Relaxed structures from a DFT study of Mo(CO)6 adsorbed on Mo(110) precovered with 4.6 NH per nm²

They can include metastable forms and reference structures, such as a clean host or a free molecule. Learned potentials proposed many of the starting structures, and made any amorphous part.

A slab (H8Mo100N8), relaxed in rev-vdW-DF2 with the first 50 atoms held:
116
Lattice="13.6343 0 0 -4.5448 12.8545 0 0 0 22.5" pbc="T T F"
Mo 0 0 6
Mo 2.727 0 6
Mo 5.454 0 6
Mo 8.181 0 6
Mo 10.907 0 6
Mo -0.909 2.571 6
Mo 1.818 2.571 6
Mo 4.545 2.571 6
Mo 7.272 2.571 6
Mo 9.998 2.571 6
Mo -1.818 5.142 6
Mo 0.909 5.142 6
Mo 3.636 5.142 6
Mo 6.363 5.142 6
Mo 9.089 5.142 6
Mo -2.727 7.713 6
Mo 0 7.713 6
Mo 2.727 7.713 6
Mo 5.454 7.713 6
Mo 8.181 7.713 6
Mo -3.636 10.284 6
Mo -0.909 10.284 6
Mo 1.818 10.284 6
Mo 4.545 10.284 6
Mo 7.272 10.284 6
Mo 0.909 1.286 8.226
Mo 3.636 1.286 8.226
Mo 6.363 1.286 8.226
Mo 9.089 1.286 8.226
Mo 11.816 1.286 8.226
Mo 0 3.856 8.226
Mo 2.727 3.856 8.226
Mo 5.454 3.856 8.226
Mo 8.181 3.856 8.226
Mo 10.907 3.856 8.226
Mo -0.909 6.427 8.226
Mo 1.818 6.427 8.226
Mo 4.545 6.427 8.226
Mo 7.272 6.427 8.226
Mo 9.999 6.427 8.226
Mo -1.818 8.998 8.226
Mo 0.909 8.998 8.226
Mo 3.636 8.998 8.226
Mo 6.363 8.998 8.226
Mo 9.089 8.998 8.226
Mo -2.727 11.569 8.226
Mo 0 11.569 8.226
Mo 2.727 11.569 8.226
Mo 5.454 11.569 8.226
Mo 8.181 11.569 8.226
Mo 7.262 2.582 10.443
Mo 3.655 5.136 10.441
Mo 6.377 5.142 10.404
Mo 9.075 5.118 10.43
Mo 11.79 5.169 10.409
Mo -3.613 10.271 10.428
Mo -0.895 10.309 10.403
Mo 1.81 10.303 10.444
Mo 4.531 10.281 10.415
Mo -1.83 12.839 10.433
Mo 5.452 0.011 10.484
Mo -0.913 2.588 10.468
Mo 1.817 2.566 10.492
Mo 4.546 2.581 10.477
Mo 10.005 2.561 10.474
Mo 0.893 5.153 10.495
Mo -2.728 7.717 10.463
Mo -0.009 7.727 10.491
Mo 2.716 7.713 10.462
Mo 5.463 7.71 10.459
Mo 8.191 7.714 10.497
Mo 7.286 10.274 10.487
Mo 6.363 12.849 10.49
Mo 9.092 12.841 10.45
Mo 3.616 12.852 10.461
Mo 3.63 1.243 12.616
Mo 8.984 1.345 12.636
Mo -0.121 3.907 12.596
Mo 8.091 3.916 12.591
Mo 9.993 6.294 12.625
Mo 1.874 6.399 12.635
Mo 4.514 6.416 12.552
Mo 0.893 9.001 12.642
Mo 3.652 9.006 12.567
Mo 6.293 9.026 12.628
Mo -1.815 9.161 12.608
Mo 2.8 11.52 12.614
Mo 8.302 11.524 12.621
Mo -2.7 11.613 12.593
Mo 11.815 1.23 12.692
Mo 0.924 1.303 12.654
Mo 6.434 1.293 12.722
Mo 2.703 3.871 12.724
Mo 5.475 3.887 12.653
Mo 10.895 3.868 12.665
Mo 7.266 6.405 12.658
Mo -0.98 6.459 12.715
Mo 9.133 8.961 12.712
Mo -0.002 11.561 12.664
Mo 5.484 11.572 12.659
N -2.727 7.736 13.818
N 10.394 2.26 13.881
N 4.166 2.819 13.883
N 1.195 2.977 13.887
N 0.525 7.348 13.886
N 7.628 8.066 13.886
N 6.934 12.39 13.903
N 1.431 12.469 13.895
H -2.719 7.738 14.846
H 10.266 2.314 14.898
H 4.238 2.75 14.905
H 1.244 2.897 14.909
H 0.476 7.444 14.907
H 7.68 7.98 14.908
H 1.396 12.477 14.921
H 6.863 12.457 14.924

A slab (H8Mo100N8), relaxed in rev-vdW-DF2 with the first 50 atoms held:
116
Lattice="13.6343 0 0 -4.5448 12.8545 0 0 0 22.5" pbc="T T F"
Mo 0 0 6
Mo 2.727 0 6
Mo 5.454 0 6
Mo 8.181 0 6
Mo 10.907 0 6
Mo -0.909 2.571 6
Mo 1.818 2.571 6
Mo 4.545 2.571 6
Mo 7.272 2.571 6
Mo 9.998 2.571 6
Mo -1.818 5.142 6
Mo 0.909 5.142 6
Mo 3.636 5.142 6
Mo 6.363 5.142 6
Mo 9.089 5.142 6
Mo -2.727 7.713 6
Mo 0 7.713 6
Mo 2.727 7.713 6
Mo 5.454 7.713 6
Mo 8.181 7.713 6
Mo -3.636 10.284 6
Mo -0.909 10.284 6
Mo 1.818 10.284 6
Mo 4.545 10.284 6
Mo 7.272 10.284 6
Mo 0.909 1.286 8.226
Mo 3.636 1.286 8.226
Mo 6.363 1.286 8.226
Mo 9.089 1.286 8.226
Mo 11.816 1.286 8.226
Mo 0 3.856 8.226
Mo 2.727 3.856 8.226
Mo 5.454 3.856 8.226
Mo 8.181 3.856 8.226
Mo 10.907 3.856 8.226
Mo -0.909 6.427 8.226
Mo 1.818 6.427 8.226
Mo 4.545 6.427 8.226
Mo 7.272 6.427 8.226
Mo 9.999 6.427 8.226
Mo -1.818 8.998 8.226
Mo 0.909 8.998 8.226
Mo 3.636 8.998 8.226
Mo 6.363 8.998 8.226
Mo 9.089 8.998 8.226
Mo -2.727 11.569 8.226
Mo 0 11.569 8.226
Mo 2.727 11.569 8.226
Mo 5.454 11.569 8.226
Mo 8.181 11.569 8.226
Mo 10.893 0.012 10.439
Mo 7.294 2.594 10.423
Mo 6.346 5.13 10.413
Mo 11.795 5.138 10.415
Mo -0.015 7.722 10.426
Mo 8.19 7.716 10.438
Mo -0.915 10.249 10.421
Mo -3.61 10.297 10.418
Mo 1.833 10.304 10.435
Mo -1.798 12.828 10.424
Mo 3.631 12.847 10.445
Mo 5.447 -0.001 10.451
Mo 13.631 0.005 10.473
Mo -0.907 2.578 10.494
Mo 1.825 2.552 10.478
Mo 4.527 2.56 10.495
Mo 10.008 2.558 10.471
Mo 0.886 5.161 10.463
Mo 3.615 5.151 10.505
Mo 9.083 5.157 10.469
Mo 2.708 7.72 10.464
Mo 5.473 7.718 10.47
Mo 10.901 7.709 10.482
Mo 4.553 10.283 10.494
Mo 7.282 10.291 10.495
Mo 1.018 1.233 12.614
Mo 6.492 1.341 12.618
Mo -0.039 3.835 12.648
Mo 8.113 3.861 12.606
Mo 10.815 3.947 12.645
Mo -1.038 6.3 12.635
Mo 7.163 6.308 12.643
Mo 4.495 6.418 12.64
Mo 9.902 6.442 12.646
Mo 1.689 6.525 12.646
Mo -1.757 8.966 12.614
Mo 3.644 9.049 12.648
Mo 0.992 9.092 12.627
Mo 9.176 9.074 12.632
Mo -0.065 11.511 12.615
Mo -2.692 11.552 12.571
Mo 8.204 11.569 12.573
Mo 2.636 11.651 12.621
Mo 3.688 1.28 12.721
Mo 9.099 1.257 12.666
Mo 11.831 1.269 12.713
Mo 5.534 3.795 12.661
Mo 2.703 3.921 12.716
Mo 6.458 8.918 12.677
Mo 5.474 11.595 12.657
N -0.049 7.723 13.779
N 8.117 7.735 13.809
N 0.947 12.847 13.825
N -0.312 2.172 13.883
N 10.383 2.329 13.89
N 4.08 2.936 13.92
N 3.047 5.618 13.909
N 5.083 9.936 13.883
H -0.064 7.724 14.806
H 8.134 7.719 14.836
H -0.399 2.24 14.903
H 10.3 2.404 14.91
H 4.215 2.908 14.938
H 3.155 5.556 14.928
H 4.984 10.022 14.901
H 0.984 12.812 14.85

A slab (H8Mo100N8), relaxed in rev-vdW-DF2 with the first 50 atoms held:
116
Lattice="13.6343 0 0 -4.5448 12.8545 0 0 0 22.5" pbc="T T F"
Mo 0 0 6
Mo 2.727 0 6
Mo 5.454 0 6
Mo 8.181 0 6
Mo 10.907 0 6
Mo -0.909 2.571 6
Mo 1.818 2.571 6
Mo 4.545 2.571 6
Mo 7.272 2.571 6
Mo 9.998 2.571 6
Mo -1.818 5.142 6
Mo 0.909 5.142 6
Mo 3.636 5.142 6
Mo 6.363 5.142 6
Mo 9.089 5.142 6
Mo -2.727 7.713 6
Mo 0 7.713 6
Mo 2.727 7.713 6
Mo 5.454 7.713 6
Mo 8.181 7.713 6
Mo -3.636 10.284 6
Mo -0.909 10.284 6
Mo 1.818 10.284 6
Mo 4.545 10.284 6
Mo 7.272 10.284 6
Mo 0.909 1.286 8.226
Mo 3.636 1.286 8.226
Mo 6.363 1.286 8.226
Mo 9.089 1.286 8.226
Mo 11.816 1.286 8.226
Mo 0 3.856 8.226
Mo 2.727 3.856 8.226
Mo 5.454 3.856 8.226
Mo 8.181 3.856 8.226
Mo 10.907 3.856 8.226
Mo -0.909 6.427 8.226
Mo 1.818 6.427 8.226
Mo 4.545 6.427 8.226
Mo 7.272 6.427 8.226
Mo 9.999 6.427 8.226
Mo -1.818 8.998 8.226
Mo 0.909 8.998 8.226
Mo 3.636 8.998 8.226
Mo 6.363 8.998 8.226
Mo 9.089 8.998 8.226
Mo -2.727 11.569 8.226
Mo 0 11.569 8.226
Mo 2.727 11.569 8.226
Mo 5.454 11.569 8.226
Mo 8.181 11.569 8.226
Mo 5.463 0.008 10.436
Mo 10.894 0.016 10.434
Mo 6.355 5.124 10.413
Mo 11.8 5.147 10.409
Mo -0.022 7.728 10.444
Mo 8.2 7.717 10.436
Mo -3.597 10.294 10.43
Mo 1.842 10.299 10.429
Mo -1.805 12.829 10.423
Mo 3.64 12.838 10.431
Mo 13.617 0.013 10.464
Mo 1.809 2.563 10.463
Mo 4.516 2.562 10.471
Mo 7.276 2.565 10.474
Mo 9.999 2.562 10.467
Mo 12.717 2.586 10.489
Mo 3.619 5.15 10.499
Mo 9.077 5.144 10.475
Mo 0.89 5.161 10.467
Mo 2.713 7.711 10.46
Mo 5.484 7.709 10.469
Mo 10.902 7.7 10.46
Mo -0.892 10.274 10.484
Mo 4.571 10.268 10.478
Mo 7.289 10.291 10.49
Mo 6.415 1.212 12.611
Mo 0.982 1.258 12.605
Mo 3.631 1.29 12.639
Mo -0.041 3.839 12.645
Mo 5.558 3.796 12.65
Mo 10.825 3.97 12.623
Mo -1.017 6.329 12.637
Mo 7.178 6.287 12.638
Mo 4.513 6.39 12.64
Mo 9.937 6.468 12.63
Mo 3.674 9.017 12.647
Mo 1.083 9.065 12.631
Mo 9.169 9.081 12.62
Mo -2.761 11.593 12.618
Mo 2.674 11.623 12.573
Mo 8.198 11.573 12.577
Mo 9.059 1.231 12.659
Mo 11.78 1.291 12.716
Mo 8.125 3.83 12.653
Mo 2.723 3.911 12.709
Mo 1.702 6.509 12.652
Mo 6.469 8.912 12.667
Mo -1.733 8.973 12.697
Mo 0.02 11.576 12.663
Mo 5.505 11.588 12.653
N 8.139 7.716 13.793
N -0.038 7.757 13.799
N -0.355 2.188 13.885
N 10.28 2.392 13.87
N 4.165 2.857 13.887
N 3.062 5.596 13.915
N 5.093 9.94 13.877
N -1.404 10.673 13.893
H -0.016 7.729 14.826
H 8.157 7.703 14.82
H -0.433 2.261 14.905
H 10.214 2.449 14.893
H 4.263 2.8 14.907
H 3.17 5.541 14.934
H 4.989 10.036 14.894
H -1.338 10.661 14.917

A slab (C6H8Mo101N8O6), relaxed in rev-vdW-DF2 with the first 50 atoms held:
129
Lattice="13.6343 0 0 -4.5448 12.8545 0 0 0 25" pbc="T T F"
Mo 0 0 6
Mo 2.727 0 6
Mo 5.454 0 6
Mo 8.181 0 6
Mo 10.907 0 6
Mo -0.909 2.571 6
Mo 1.818 2.571 6
Mo 4.545 2.571 6
Mo 7.272 2.571 6
Mo 9.998 2.571 6
Mo -1.818 5.142 6
Mo 0.909 5.142 6
Mo 3.636 5.142 6
Mo 6.363 5.142 6
Mo 9.089 5.142 6
Mo -2.727 7.713 6
Mo 0 7.713 6
Mo 2.727 7.713 6
Mo 5.454 7.713 6
Mo 8.181 7.713 6
Mo -3.636 10.284 6
Mo -0.909 10.284 6
Mo 1.818 10.284 6
Mo 4.545 10.284 6
Mo 7.272 10.284 6
Mo 0.909 1.286 8.226
Mo 3.636 1.286 8.226
Mo 6.363 1.286 8.226
Mo 9.089 1.286 8.226
Mo 11.816 1.286 8.226
Mo 0 3.856 8.226
Mo 2.727 3.856 8.226
Mo 5.454 3.856 8.226
Mo 8.181 3.856 8.226
Mo 10.907 3.856 8.226
Mo -0.909 6.427 8.226
Mo 1.818 6.427 8.226
Mo 4.545 6.427 8.226
Mo 7.272 6.427 8.226
Mo 9.999 6.427 8.226
Mo -1.818 8.998 8.226
Mo 0.909 8.998 8.226
Mo 3.636 8.998 8.226
Mo 6.363 8.998 8.226
Mo 9.089 8.998 8.226
Mo -2.727 11.569 8.226
Mo 0 11.569 8.226
Mo 2.727 11.569 8.226
Mo 5.454 11.569 8.226
Mo 8.181 11.569 8.226
Mo 2.732 0.016 10.416
Mo 5.411 0.038 10.434
Mo 8.159 0.002 10.432
Mo 1.79 2.546 10.431
Mo 7.238 2.565 10.443
Mo 3.653 5.156 10.413
Mo -2.726 7.723 10.396
Mo 2.76 7.687 10.443
Mo 5.469 7.731 10.437
Mo 8.19 7.697 10.434
Mo 9.095 12.825 10.391
Mo 10.917 -0.001 10.463
Mo 4.539 2.583 10.505
Mo 9.992 2.564 10.485
Mo 12.721 2.566 10.469
Mo -1.812 5.129 10.455
Mo 0.906 5.134 10.524
Mo 9.1 5.129 10.459
Mo 6.357 5.151 10.461
Mo 0.026 7.71 10.474
Mo -3.636 10.286 10.465
Mo -0.911 10.295 10.472
Mo 1.816 10.289 10.464
Mo 4.558 10.287 10.502
Mo 7.286 10.3 10.481
Mo 0.851 1.246 12.562
Mo 11.88 1.215 12.591
Mo 6.375 1.307 12.624
Mo 9.077 1.328 12.642
Mo 2.761 3.857 12.556
Mo 8.079 3.866 12.635
Mo -1.027 6.489 12.595
Mo 7.36 6.459 12.567
Mo 10.008 6.456 12.638
Mo 0.984 8.934 12.607
Mo 9.154 8.911 12.639
Mo -2.783 11.58 12.593
Mo -0.047 11.584 12.645
Mo 2.621 11.683 12.595
Mo 10.934 3.817 12.703
Mo 4.595 6.483 12.657
Mo 6.465 8.928 12.685
Mo -1.794 8.989 12.657
Mo 3.608 9.067 12.697
Mo 8.137 11.513 12.712
Mo 5.365 11.571 12.689
Mo 3.587 1.167 12.776
Mo -0.009 3.863 12.806
Mo 5.532 3.908 12.804
Mo 1.83 6.438 12.811
N 10.547 2.125 13.889
N 5.014 2.197 13.92
N 9.441 4.879 13.858
N 4.978 8.111 13.911
N -0.359 9.894 13.873
N 9.66 10.507 13.893
N 6.716 10.639 13.926
N 3.864 10.744 13.903
C 1.566 2.742 14.004
C 3.466 5.239 14.049
C 0.216 5.85 14.236
O 2.004 1.498 14.342
O 4.777 5.23 14.403
O -0.834 6.424 14.712
H 4.963 2.215 14.945
H 10.488 2.188 14.912
H 9.336 4.943 14.878
H 5.01 7.987 14.931
H -0.428 9.932 14.898
H 6.756 10.532 14.946
H 9.735 10.481 14.917
H 3.957 10.698 14.924
Mo 1.72 4.591 15.133
C 2.986 3.494 16.283
C 0.163 3.917 16.283
C 2.124 6.186 16.345
O 3.706 2.872 16.939
O -0.72 3.515 16.907
O 2.399 7.094 17.002

A slab (C6H8Mo101N8O6), relaxed in rev-vdW-DF2 with the first 50 atoms held:
129
Lattice="13.6343 0 0 -4.5448 12.8545 0 0 0 25" pbc="T T F"
Mo 0 0 6
Mo 2.727 0 6
Mo 5.454 0 6
Mo 8.181 0 6
Mo 10.907 0 6
Mo -0.909 2.571 6
Mo 1.818 2.571 6
Mo 4.545 2.571 6
Mo 7.272 2.571 6
Mo 9.998 2.571 6
Mo -1.818 5.142 6
Mo 0.909 5.142 6
Mo 3.636 5.142 6
Mo 6.363 5.142 6
Mo 9.089 5.142 6
Mo -2.727 7.713 6
Mo 0 7.713 6
Mo 2.727 7.713 6
Mo 5.454 7.713 6
Mo 8.181 7.713 6
Mo -3.636 10.284 6
Mo -0.909 10.284 6
Mo 1.818 10.284 6
Mo 4.545 10.284 6
Mo 7.272 10.284 6
Mo 0.909 1.286 8.226
Mo 3.636 1.286 8.226
Mo 6.363 1.286 8.226
Mo 9.089 1.286 8.226
Mo 11.816 1.286 8.226
Mo 0 3.856 8.226
Mo 2.727 3.856 8.226
Mo 5.454 3.856 8.226
Mo 8.181 3.856 8.226
Mo 10.907 3.856 8.226
Mo -0.909 6.427 8.226
Mo 1.818 6.427 8.226
Mo 4.545 6.427 8.226
Mo 7.272 6.427 8.226
Mo 9.999 6.427 8.226
Mo -1.818 8.998 8.226
Mo 0.909 8.998 8.226
Mo 3.636 8.998 8.226
Mo 6.363 8.998 8.226
Mo 9.089 8.998 8.226
Mo -2.727 11.569 8.226
Mo 0 11.569 8.226
Mo 2.727 11.569 8.226
Mo 5.454 11.569 8.226
Mo 8.181 11.569 8.226
Mo 13.622 0.003 10.384
Mo 9.095 5.148 10.443
Mo 3.65 5.158 10.45
Mo 6.387 5.155 10.437
Mo 2.749 7.678 10.403
Mo 5.449 7.717 10.383
Mo 8.179 7.72 10.436
Mo 10.898 7.732 10.423
Mo -1.825 12.84 10.422
Mo 6.363 12.848 10.429
Mo 5.431 0.023 10.473
Mo 8.182 0.002 10.511
Mo 1.799 2.562 10.453
Mo 4.529 2.586 10.461
Mo 7.242 2.57 10.453
Mo 10.011 2.565 10.464
Mo 12.723 2.573 10.474
Mo -1.79 5.123 10.483
Mo 0.941 5.122 10.533
Mo 0.039 7.691 10.471
Mo -0.905 10.283 10.484
Mo 1.828 10.274 10.458
Mo 4.532 10.285 10.495
Mo 7.266 10.287 10.465
Mo 9.992 10.27 10.489
Mo 0.882 1.189 12.568
Mo 9.05 1.245 12.634
Mo 2.88 3.74 12.638
Mo 8.16 3.87 12.625
Mo 10.863 3.875 12.626
Mo -1.012 6.489 12.622
Mo 4.578 6.531 12.585
Mo 7.31 6.521 12.555
Mo 9.979 6.504 12.621
Mo 1.036 8.929 12.588
Mo 6.399 8.896 12.597
Mo -2.837 11.524 12.626
Mo -0.021 11.522 12.638
Mo 8.168 11.69 12.601
Mo 3.509 1.035 12.737
Mo 11.794 1.31 12.666
Mo 6.221 1.392 12.657
Mo 5.631 4.036 12.727
Mo -1.777 8.983 12.695
Mo 3.64 9.001 12.652
Mo 9.056 9.043 12.736
Mo 5.558 11.51 12.713
Mo 2.716 11.639 12.704
Mo 1.85 6.371 12.818
Mo 0.038 3.802 12.912
N 4.65 2.481 13.729
N 7.205 10.342 13.846
N 7.576 0.477 13.904
N 9.467 4.915 13.861
N -3.146 9.932 13.946
N -0.279 9.85 13.869
N 4.074 10.614 13.902
C 1.613 2.717 14.038
N 12.08 2.902 13.97
C 3.482 5.281 14.023
C 0.21 5.709 14.238
O 1.958 1.436 14.37
O 4.801 5.377 14.352
O -0.82 6.338 14.707
H 4.577 2.53 14.754
H 7.683 0.432 14.924
H 9.405 4.99 14.883
H -0.364 9.903 14.891
H 7.23 10.327 14.873
H 4.184 10.521 14.919
H 12.043 2.827 14.993
H -3.183 10.024 14.968
Mo 1.787 4.587 15.18
C 2.189 6.225 16.32
C 3.042 3.536 16.381
C 0.309 4.006 16.448
O 2.446 7.162 16.941
O 3.715 2.935 17.106
O -0.551 3.673 17.145

A slab (C6H8Mo101N8O6), relaxed in rev-vdW-DF2 with the first 50 atoms held:
129
Lattice="13.6343 0 0 -4.5448 12.8545 0 0 0 25" pbc="T T F"
Mo 0 0 6
Mo 2.727 0 6
Mo 5.454 0 6
Mo 8.181 0 6
Mo 10.907 0 6
Mo -0.909 2.571 6
Mo 1.818 2.571 6
Mo 4.545 2.571 6
Mo 7.272 2.571 6
Mo 9.998 2.571 6
Mo -1.818 5.142 6
Mo 0.909 5.142 6
Mo 3.636 5.142 6
Mo 6.363 5.142 6
Mo 9.089 5.142 6
Mo -2.727 7.713 6
Mo 0 7.713 6
Mo 2.727 7.713 6
Mo 5.454 7.713 6
Mo 8.181 7.713 6
Mo -3.636 10.284 6
Mo -0.909 10.284 6
Mo 1.818 10.284 6
Mo 4.545 10.284 6
Mo 7.272 10.284 6
Mo 0.909 1.286 8.226
Mo 3.636 1.286 8.226
Mo 6.363 1.286 8.226
Mo 9.089 1.286 8.226
Mo 11.816 1.286 8.226
Mo 0 3.856 8.226
Mo 2.727 3.856 8.226
Mo 5.454 3.856 8.226
Mo 8.181 3.856 8.226
Mo 10.907 3.856 8.226
Mo -0.909 6.427 8.226
Mo 1.818 6.427 8.226
Mo 4.545 6.427 8.226
Mo 7.272 6.427 8.226
Mo 9.999 6.427 8.226
Mo -1.818 8.998 8.226
Mo 0.909 8.998 8.226
Mo 3.636 8.998 8.226
Mo 6.363 8.998 8.226
Mo 9.089 8.998 8.226
Mo -2.727 11.569 8.226
Mo 0 11.569 8.226
Mo 2.727 11.569 8.226
Mo 5.454 11.569 8.226
Mo 8.181 11.569 8.226
Mo 13.622 0.002 10.4
Mo -0.901 2.578 10.449
Mo 1.792 2.573 10.414
Mo 7.254 2.57 10.416
Mo 3.645 5.171 10.419
Mo 9.114 5.16 10.424
Mo -2.715 7.734 10.428
Mo 0.038 7.672 10.418
Mo 5.456 7.723 10.387
Mo -0.901 10.266 10.45
Mo 4.544 10.255 10.441
Mo 8.187 0.004 10.455
Mo 4.565 2.556 10.488
Mo 10.008 2.572 10.492
Mo -1.789 5.119 10.49
Mo 0.923 5.141 10.51
Mo 6.384 5.139 10.477
Mo 2.729 7.707 10.453
Mo 8.176 7.724 10.454
Mo 1.81 10.272 10.472
Mo 7.26 10.279 10.478
Mo 9.993 10.291 10.497
Mo 0.899 12.839 10.474
Mo 6.35 12.836 10.465
Mo -1.814 12.85 10.456
Mo 7.29 6.513 12.532
Mo 0.9 1.186 12.57
Mo 9.063 1.264 12.601
Mo 2.794 3.815 12.559
Mo 10.843 3.886 12.646
Mo 9.954 6.434 12.616
Mo -0.993 6.491 12.634
Mo 4.561 6.514 12.573
Mo -1.711 8.969 12.578
Mo 0.942 8.962 12.633
Mo 3.717 8.953 12.598
Mo -2.737 11.491 12.631
Mo 2.848 11.541 12.623
Mo 8.175 11.642 12.605
Mo 3.558 1.235 12.699
Mo 6.342 1.303 12.724
Mo 11.891 1.338 12.709
Mo 8.151 3.777 12.686
Mo 5.495 3.94 12.727
Mo 6.355 9.004 12.653
Mo 9.101 8.998 12.721
Mo 0.064 11.609 12.71
Mo 5.411 11.565 12.712
Mo 1.811 6.389 12.827
Mo 0.016 3.768 12.913
N 10.419 0.347 13.909
N 9.413 4.908 13.91
N -3.033 9.846 13.896
N 7.643 10.071 13.884
N 1.504 10.53 13.864
N 4.924 0.397 13.976
C 1.664 2.683 14.023
N 6.769 2.916 14.015
N 12.05 2.956 14.022
C 3.508 5.251 14.001
C 0.156 5.621 14.247
O 4.818 5.333 14.344
O 2.029 1.421 14.363
O -0.861 6.253 14.733
H 10.414 0.389 14.935
H 9.385 4.977 14.933
H -3.064 9.916 14.92
H 7.572 10.161 14.905
H 1.618 10.486 14.883
H 4.913 0.402 15.003
H 6.732 2.918 15.041
H 11.976 2.933 15.046
Mo 1.817 4.549 15.141
C 3.236 3.511 16.166
C 2.188 6.202 16.283
C 0.421 3.873 16.462
O 4.047 2.897 16.714
O 2.432 7.144 16.901
O -0.377 3.475 17.198

A slab (C6H8Mo101N8O6), relaxed in rev-vdW-DF2 with the first 50 atoms held:
129
Lattice="13.6343 0 0 -4.5448 12.8545 0 0 0 25" pbc="T T F"
Mo 0 0 6
Mo 2.727 0 6
Mo 5.454 0 6
Mo 8.181 0 6
Mo 10.907 0 6
Mo -0.909 2.571 6
Mo 1.818 2.571 6
Mo 4.545 2.571 6
Mo 7.272 2.571 6
Mo 9.998 2.571 6
Mo -1.818 5.142 6
Mo 0.909 5.142 6
Mo 3.636 5.142 6
Mo 6.363 5.142 6
Mo 9.089 5.142 6
Mo -2.727 7.713 6
Mo 0 7.713 6
Mo 2.727 7.713 6
Mo 5.454 7.713 6
Mo 8.181 7.713 6
Mo -3.636 10.284 6
Mo -0.909 10.284 6
Mo 1.818 10.284 6
Mo 4.545 10.284 6
Mo 7.272 10.284 6
Mo 0.909 1.286 8.226
Mo 3.636 1.286 8.226
Mo 6.363 1.286 8.226
Mo 9.089 1.286 8.226
Mo 11.816 1.286 8.226
Mo 0 3.856 8.226
Mo 2.727 3.856 8.226
Mo 5.454 3.856 8.226
Mo 8.181 3.856 8.226
Mo 10.907 3.856 8.226
Mo -0.909 6.427 8.226
Mo 1.818 6.427 8.226
Mo 4.545 6.427 8.226
Mo 7.272 6.427 8.226
Mo 9.999 6.427 8.226
Mo -1.818 8.998 8.226
Mo 0.909 8.998 8.226
Mo 3.636 8.998 8.226
Mo 6.363 8.998 8.226
Mo 9.089 8.998 8.226
Mo -2.727 11.569 8.226
Mo 0 11.569 8.226
Mo 2.727 11.569 8.226
Mo 5.454 11.569 8.226
Mo 8.181 11.569 8.226
Mo 8.177 0.014 10.44
Mo 4.53 2.539 10.448
Mo 7.271 2.549 10.424
Mo 10.003 2.602 10.443
Mo 3.68 5.149 10.408
Mo -2.707 7.705 10.412
Mo 8.197 7.738 10.449
Mo -3.614 10.316 10.431
Mo 1.809 10.27 10.396
Mo 9.079 12.85 10.396
Mo 1.8 2.588 10.452
Mo 12.721 2.576 10.488
Mo 0.926 5.134 10.457
Mo 6.347 5.115 10.451
Mo 9.072 5.147 10.464
Mo 11.795 5.139 10.48
Mo -0.001 7.691 10.463
Mo 2.756 7.7 10.479
Mo 5.491 7.679 10.54
Mo -0.895 10.27 10.453
Mo 4.577 10.268 10.47
Mo 7.273 10.286 10.489
Mo 0.923 12.848 10.479
Mo 6.365 12.843 10.457
Mo -1.813 12.852 10.489
Mo 0.922 1.175 12.633
Mo 3.593 1.314 12.633
Mo 9.082 1.282 12.617
Mo 11.819 1.319 12.63
Mo 5.396 3.826 12.571
Mo 2.759 3.873 12.63
Mo 10.786 3.935 12.645
Mo 1.894 6.319 12.56
Mo 7.458 6.312 12.647
Mo -0.86 6.469 12.637
Mo 3.55 9.028 12.624
Mo 9.149 9.019 12.558
Mo -1.78 9.107 12.617
Mo 2.726 11.387 12.624
Mo -2.792 11.623 12.622
Mo 5.417 11.623 12.621
Mo 6.35 1.137 12.694
Mo 8.082 3.613 12.704
Mo 0.004 3.81 12.708
Mo 10.226 6.619 12.731
Mo 0.937 8.986 12.655
Mo 0.038 11.55 12.71
Mo 8.155 11.556 12.666
Mo 4.636 6.4 12.907
Mo 6.356 8.937 12.961
N 9.217 5.063 13.7
N 8.003 0.026 13.849
N 4.859 0.374 13.946
N 1.546 2.719 13.87
N 12.126 2.969 13.889
N 0.605 7.352 13.867
N -1.464 10.674 13.926
C 8.059 7.824 14.036
N 6.745 10.784 13.959
C 6.22 5.215 14.073
C 4.888 8.156 14.228
O 6.557 3.932 14.359
O 3.594 7.944 14.439
O 9.381 7.953 14.369
H 9.135 5.115 14.725
H 8.039 0.005 14.875
H 1.626 2.669 14.893
H 12.192 2.866 14.909
H 0.588 7.37 14.894
H 4.87 0.365 14.973
H -1.472 10.632 14.951
H 6.78 10.831 14.983
Mo 6.448 7.026 15.252
C 7.603 5.861 16.42
C 4.935 6.451 16.492
C 7.02 8.53 16.488
O 8.229 5.179 17.121
O 4.072 6.115 17.18
O 7.408 9.385 17.165
